Relaxed structures: Ge0.875Sn0.125/Si0.75Ge0.25 on Ge(110)

Each layer is strained to the substrate's lattice, and an alloy is one quasirandom cell.

A superlattice of the two layers (Ge72Si48Sn8), relaxed in r2SCAN:
128
Lattice="7.9903 0 0 0 11.3 0 0 0 31.7955" pbc="T T T"
Ge 7.981 0.008 1.012
Ge 1.981 4.25 0.972
Ge 6.003 4.254 1.021
Ge 4.001 5.657 1.047
Ge 7.977 5.7 0.993
Ge 1.982 9.851 0.999
Ge 6.003 9.856 0.967
Ge 4 11.255 1.029
Ge 1.999 2.76 2.9
Ge 4.017 1.422 2.989
Ge 7.962 1.425 3.027
Ge 5.982 2.871 3.041
Ge 7.95 7.063 3.021
Ge 1.991 8.412 2.984
Ge 5.99 8.536 3.019
Ge 4.026 7.063 3.067
Ge 7.913 5.625 4.983
Ge 5.97 10.025 4.977
Ge 7.93 0.133 5.112
Ge 4.048 0.176 5.086
Sn 2.015 4.153 5.068
Ge 5.962 4.21 5.119
Ge 4.053 5.721 5.131
Sn 2.015 9.901 5.112
Ge 4.023 1.415 7.225
Ge 7.957 1.409 7.228
Ge 5.991 2.866 7.216
Sn 0.05 6.965 7.181
Ge 3.964 6.992 7.227
Sn 5.923 8.627 7.155
Ge 1.993 2.772 7.274
Ge 2.089 8.49 7.284
Ge 0 0.02 9.277
Ge 4.002 0.036 9.285
Ge 2.012 4.194 9.274
Ge 5.976 4.203 9.276
Ge 4.003 5.625 9.266
Ge 7.981 5.552 9.335
Ge 2.015 9.897 9.277
Ge 5.985 9.969 9.339
Ge 2.012 2.767 11.224
Ge 1.998 8.416 11.233
Ge 4.004 1.43 11.284
Ge 7.979 1.438 11.289
Ge 5.972 2.846 11.308
Ge 4.021 7.053 11.279
Ge 7.96 7.053 11.261
Ge 5.988 8.512 11.281
Ge 5.979 9.987 13.247
Ge 4.057 0.134 13.343
Ge 7.909 5.657 13.257
Ge 7.926 0.113 13.356
Sn 2.009 4.181 13.37
Ge 5.968 4.219 13.37
Ge 4.059 5.736 13.365
Sn 2.011 9.875 13.386
Ge 4.038 1.378 15.481
Ge 7.948 1.37 15.482
Ge 1.995 2.727 15.53
Ge 5.995 2.873 15.474
Sn 0.04 6.979 15.464
Ge 3.977 7.004 15.465
Sn 5.924 8.669 15.471
Ge 2.09 8.502 15.588
Si 0.014 0 17.494
Si 3.99 0.03 17.509
Ge 2.02 4.139 17.529
Si 5.978 4.175 17.503
Ge 4.017 5.594 17.472
Si 2.023 9.938 17.512
Ge 7.974 5.508 17.58
Si 5.982 10.048 17.597
Si 0.013 1.422 19.402
Si 3.987 1.411 19.426
Si 5.983 2.761 19.397
Si 0.032 7.092 19.38
Si 3.968 7.073 19.382
Si 2.002 8.466 19.382
Ge 5.994 8.457 19.406
Si 2.011 2.754 19.474
Si 2.015 4.236 21.315
Si 5.979 4.253 21.251
Si 3.992 5.617 21.261
Ge 0.008 5.653 21.306
Si 1.988 9.883 21.293
Si 6.006 9.908 21.331
Si 3.994 11.227 21.277
Si 0.005 11.27 21.288
Si 0.028 1.389 23.196
Ge 3.968 1.383 23.201
Si 1.976 2.788 23.186
Ge 6.018 2.81 23.193
Ge 4.003 7.099 23.18
Si 7.986 7.119 23.224
Si 1.974 8.488 23.215
Si 6.019 8.501 23.224
Ge 1.989 4.191 25.135
Ge 7.968 5.654 25.139
Si 1.996 9.894 25.134
Si 5.997 9.924 25.117
Si 0.008 11.288 25.128
Si 3.989 11.259 25.149
Si 6 4.216 25.153
Ge 4.016 5.624 25.151
Si 3.998 1.393 27.043
Si 7.987 1.405 27.047
Si 5.992 2.779 27.04
Si 0.024 7.102 27.049
Si 1.997 8.464 27.037
Si 1.999 2.751 27.066
Si 3.971 7.077 27.072
Ge 5.993 8.476 27.053
Si 2.017 4.214 28.93
Si 5.972 4.243 28.91
Ge 0.008 5.621 28.94
Si 3.985 5.6 28.929
Si 1.99 9.901 28.93
Si 3.988 11.255 28.935
Si 5.999 9.932 28.976
Si 0.007 11.283 28.952
Si 0.033 1.423 30.843
Si 1.974 2.821 30.832
Ge 6.013 2.798 30.84
Si 0.002 7.11 30.841
Ge 3.989 7.089 30.841
Si 1.971 8.472 30.819
Si 6.015 8.456 30.819
Ge 3.956 1.414 30.853
